Relaxed surfaces of Al3AsSe3 (R3m)

Miller indices refer to the conventional cell with roughly a = 7.8 Å, c = 9.5 Å. A slab's termination, or an adsorbate's site, needn't be the most stable one. Unless it was free, the lattice is the bulk crystal's, which may come from another functional.

A (02-21) slab (12 Al, 4 As and 12 Se atoms), relaxed in r2SCAN+rVV10 with the first 8 atoms held:
28
Lattice="7.7578 0 0 -3.8775 6.7193 0 0 0 26.4496" pbc="T T F"
Se 3.83 2.268 10.981
Al -1.992 5.63 13.154
Al 0.033 2.32 13.295
Al 1.887 5.531 13.295
As 2.14 3.244 13.948
Se 3.83 0.121 14.017
Se 5.69 3.341 14.017
Se 7.709 0.028 14.149
Se -0.042 4.504 6.989
Al 3.706 0.057 7.504
Al 5.683 3.481 7.504
As 5.933 1.054 7.595
Se 1.735 1.243 7.732
Se 3.671 4.596 7.732
Al 5.764 1.151 9.985
Al 1.875 1.067 10.056
Al 3.894 4.562 10.056
As -1.769 5.502 10.813
Se -0.058 2.369 10.89
Se 1.8 5.585 10.89
Al 1.858 3.407 16.279
Al 3.935 0.017 16.393
Al 5.832 3.303 16.393
Se 1.931 1.168 17.405
Se -0.049 4.508 17.412
Se 3.833 4.463 17.405
As 5.873 1.088 17.478
Al 3.923 2.215 18.216

A (11-20) slab (24 Al, 8 As and 24 Se atoms), relaxed in r2SCAN+rVV10:
56
Lattice="5.4861 0 0 -0.0041 15.5157 0 0 0 29.4386" pbc="T T F"
As 1.263 5.584 6.762
Se 1.338 9.844 6.93
Al 0.514 7.682 7.366
Se 3.86 0.073 8.29
Al 2.684 5.855 8.571
Se 4.254 3.874 8.705
Se 4.218 11.76 8.753
Al 2.651 9.734 8.856
Se 4.143 7.807 8.969
Al 2.941 1.978 9.34
Al 3.026 13.718 9.316
As 1.131 1.724 10.834
Al 0.1 3.913 10.756
Se 1.409 5.927 10.777
As 1.262 9.5 10.822
Al 0.078 11.544 10.811
Se 1.249 13.74 10.871
Se 4.143 0.049 12.69
Al 2.65 2.01 12.69
Se 4.193 7.808 12.701
Al 2.703 9.746 12.693
Se 4.176 3.914 12.801
Al 2.689 5.867 12.819
Se 4.173 11.708 12.832
Al 2.667 13.633 12.927
Se 1.314 2.074 14.722
As 1.184 5.609 14.682
Al 0.067 7.726 14.714
Se 1.312 9.832 14.717
Al 0.065 15.484 14.725
As 1.182 13.367 14.757
Al 2.669 5.875 16.511
Se 4.175 3.95 16.607
Se 4.174 11.672 16.638
Al 2.687 13.625 16.619
Se 4.195 0.051 16.738
Al 2.705 1.989 16.746
Se 4.141 7.807 16.748
Al 2.648 9.768 16.749
As 1.264 1.742 18.616
Al 0.08 3.786 18.627
Se 1.251 5.982 18.568
As 1.129 9.482 18.604
Al 0.098 11.671 18.683
Se 1.407 13.685 18.662
Al 3.028 5.96 20.122
Al 2.939 9.736 20.099
Se 4.145 0.049 20.469
Al 2.653 1.976 20.582
Se 4.22 4.002 20.685
Se 4.252 11.632 20.733
Al 2.682 13.613 20.867
Se 3.858 7.831 21.149
Al 0.512 15.44 22.073
Se 1.34 2.087 22.508
As 1.26 13.342 22.677

A (02-21) slab (24 Al, 8 As and 24 Se atoms), relaxed in r2SCAN+rVV10 with the first 20 atoms held:
56
Lattice="7.7578 0 0 -0.0029 13.4386 0 0 0 26.5905" pbc="T T F"
Se 5.948 1.102 10.99
Se 3.927 4.601 10.99
Se 2.068 7.821 10.99
Se 0.047 11.321 10.99
Se 0.049 4.508 11.122
Se 3.926 11.227 11.122
Al 1.993 1.151 13.295
Al 5.871 7.87 13.295
Al 5.872 1.051 13.436
Al 3.846 4.561 13.436
Al 1.992 7.771 13.436
Al 7.723 11.28 13.436
As 1.739 5.484 14.089
As 5.616 12.203 14.089
Se 0.049 2.361 14.158
Se 5.947 5.581 14.158
Se 3.926 9.081 14.158
Se 2.067 12.3 14.158
Se 3.927 2.268 14.29
Se 0.047 8.987 14.29
Se 7.453 6.427 5.833
Se 7.708 0.109 7.092
Se 3.548 6.818 7.101
Al 5.728 5.681 7.184
Al 7.746 2.376 7.551
Al 1.076 6.059 7.739
Al 3.832 9.13 7.663
Al 1.956 12.489 7.681
Se 3.976 0.146 7.839
As 5.56 3.352 7.782
Se 1.963 3.668 7.841
Se 5.959 9.95 7.815
As 1.64 10.068 7.769
Al 0.062 6.77 10.055
Al 3.862 0.07 10.181
Al 5.861 3.395 10.173
Al 5.869 9.975 10.183
Al 1.97 10.106 10.172
Al 1.983 3.293 10.27
As 1.762 1.002 10.924
As 5.708 7.685 10.895
Al 2.055 5.681 16.421
Al 7.644 2.213 16.535
Al 5.759 5.608 16.547
Al 5.799 12.093 16.488
Al 1.74 12.282 16.511
Al 4.13 9.186 16.61
Se 6.235 9.936 17.331
Se 7.656 0.024 17.534
Se 1.937 3.392 17.52
Se 0.063 6.717 17.547
Se 3.911 6.839 17.529
As 5.738 3.369 17.617
Se 3.768 12.738 17.771
As 2.516 10.53 17.919
Al 7.72 4.46 18.227

A (10-14) slab (15 Al, 5 As and 15 Se atoms), relaxed in r2SCAN+rVV10 with the first 14 atoms held:
35
Lattice="7.7593 0 0 0 9.5028 0 0 0 24.331" pbc="T T F"
Al 2.026 3.224 10.562
Al 5.733 3.224 10.562
Se 2.021 0.778 10.653
Se 5.739 0.778 10.653
As 0 7.045 11.439
Se 3.88 7.245 11.726
Al 0 9.418 11.732
Al 1.854 6.391 12.802
Al 5.906 6.391 12.802
Se 1.859 3.945 12.892
Se 5.9 3.945 12.892
As 3.88 0.709 13.678
Se 0 0.909 13.965
Al 3.88 3.083 13.971
Se 3.88 0.623 6.89
As 0 0.657 6.863
Al 1.993 8.934 7.527
Al 5.767 8.934 7.527
Se 1.82 6.819 8.378
Se 5.939 6.819 8.378
Al 0 1.374 9.114
As 3.88 3.811 9.206
Al 3.88 6.236 9.315
Se 0 3.806 9.399
Al 2.007 0.09 15.075
Al 5.752 0.09 15.075
Se 2.076 7.091 15.202
Se 5.683 7.091 15.202
Al 0 6.153 15.75
Se 3.88 4.112 16.243
Al 1.862 2.874 16.813
Al 5.897 2.874 16.813
As 0 4.318 17.261
Se 1.908 0.677 17.377
Se 5.851 0.677 17.377

A (10-11) slab (18 Al, 6 As and 18 Se atoms), relaxed in r2SCAN+rVV10 with the first 20 atoms held:
42
Lattice="5.4861 0 0 -0.002 10.9723 0 0 0 30.3784" pbc="T T F"
Al 2.718 2.719 12.446
Al 2.717 8.205 12.446
As 1.228 1.228 13.577
As 1.227 6.715 13.577
Se 4.204 4.205 13.696
Se 4.203 9.691 13.696
Al 2.718 0.097 15.067
Al 0.096 2.718 15.067
Al 2.717 5.583 15.067
Al 0.095 8.204 15.067
Se 4.204 1.347 16.553
Se 1.346 4.204 16.553
Se 4.203 6.833 16.553
Se 1.345 9.69 16.553
Al 2.717 2.718 17.932
Al 2.716 8.204 17.932
As 1.227 1.227 19.063
As 1.226 6.714 19.063
Se 4.203 4.203 19.182
Se 4.202 9.69 19.182
As 1.276 6.865 7.884
As 1.312 1.314 7.986
Se 4.251 9.665 8.144
Se 4.333 4.315 8.22
Al 2.789 2.771 9.107
Al 2.838 6.019 9.348
Al 0.11 8.206 9.447
Al 2.601 10.711 9.356
Al 0.113 2.716 9.52
Se 4.08 1.408 10.91
Se 1.538 4.171 10.898
Se 4.24 6.883 11.105
Se 1.322 9.658 11.102
Al 2.6 5.22 20.624
Al -0.001 8.168 20.578
Al 2.692 0.44 20.729
Al 0.065 2.669 20.68
Al 2.669 8.165 20.713
Se 4.088 6.8 21.982
Se 1.353 9.63 21.984
Se 1.245 4.142 22.134
Se 4.25 1.321 22.166

A (01-12) slab (12 Al, 4 As and 12 Se atoms), relaxed in r2SCAN+rVV10 with the first 11 atoms held:
28
Lattice="5.4861 0 0 0 7.7593 0 0 0 27.7451" pbc="T T F"
Al 2.767 2.026 11.093
Al 2.767 5.733 11.093
Se 4.138 0 11.168
Al 5.389 3.88 12.946
Se 1.281 1.859 13.027
Se 1.281 5.9 13.027
As 4.258 0 14.718
Al 2.768 1.854 14.972
Se 4.139 3.88 15.047
Al 2.768 5.906 14.972
Al 5.39 0 16.825
Se 3.789 3.88 6.555
As 4.312 0 6.882
Al 3.147 1.946 7.673
Al 3.147 5.813 7.673
Al 5.404 0 9.066
Se 1.268 2.039 9.142
Se 1.268 5.72 9.142
As 4.253 3.88 10.77
Se 1.285 2.011 16.855
Se 1.285 5.748 16.855
As 4.133 3.88 18.55
Se 4.184 0 18.926
Al 2.74 1.953 18.889
Al 2.74 5.806 18.889
Al 0.389 3.88 20.168
Se 1.346 1.854 20.765
Se 1.346 5.905 20.765

A (20-25) slab (21 Al, 7 As and 21 Se atoms), relaxed in r2SCAN+rVV10 with the first 21 atoms held:
49
Lattice="7.7593 0 0 -3.8796 12.8664 0 0 0 25.9391" pbc="T T F"
Se 0 2.465 10.641
Se -2.021 8.776 10.709
Se 2.021 8.776 10.709
Al 2.026 1.811 11.848
Al 5.733 1.811 11.848
Al 0 8.114 11.922
As 0 5.726 12.046
Se 3.88 5.973 12.295
Se -1.859 12.285 12.363
Se 1.859 12.285 12.363
Al 1.854 5.32 13.502
Al 5.906 5.32 13.502
Al 3.88 11.623 13.576
As 3.88 9.234 13.7
Se 0 9.482 13.948
Se 1.859 2.927 14.017
Se 5.9 2.927 14.017
Al 3.88 2.265 15.23
Al -2.026 8.828 15.156
Al 2.026 8.828 15.156
As 0 12.743 15.354
As 0 7.939 6.958
Se 3.88 8.01 7.057
Al -2.003 6.876 7.839
Al 2.003 6.876 7.839
As 3.88 11.671 8.752
Se 0 11.482 8.866
Se 1.856 4.926 9.008
Se 5.903 4.926 9.008
Al 0 9.004 9.066
Al 3.88 4.576 10.147
Al -1.985 11.052 10.148
Al 1.985 11.052 10.148
As 3.88 2.124 10.379
Al 0 0.124 10.673
Se 0 0.057 15.573
Se 2.067 6.362 15.703
Se 5.692 6.362 15.703
Al 0 5.534 16.486
Al -1.852 12.047 16.796
Al 1.852 12.047 16.796
Se 3.88 3.585 17.298
Se -1.927 9.75 17.286
Se 1.927 9.75 17.286
Al 1.873 2.363 18.014
Al 5.886 2.363 18.014
As 0 3.874 18.167
Se 1.905 0.304 18.915
Se 5.854 0.304 18.915
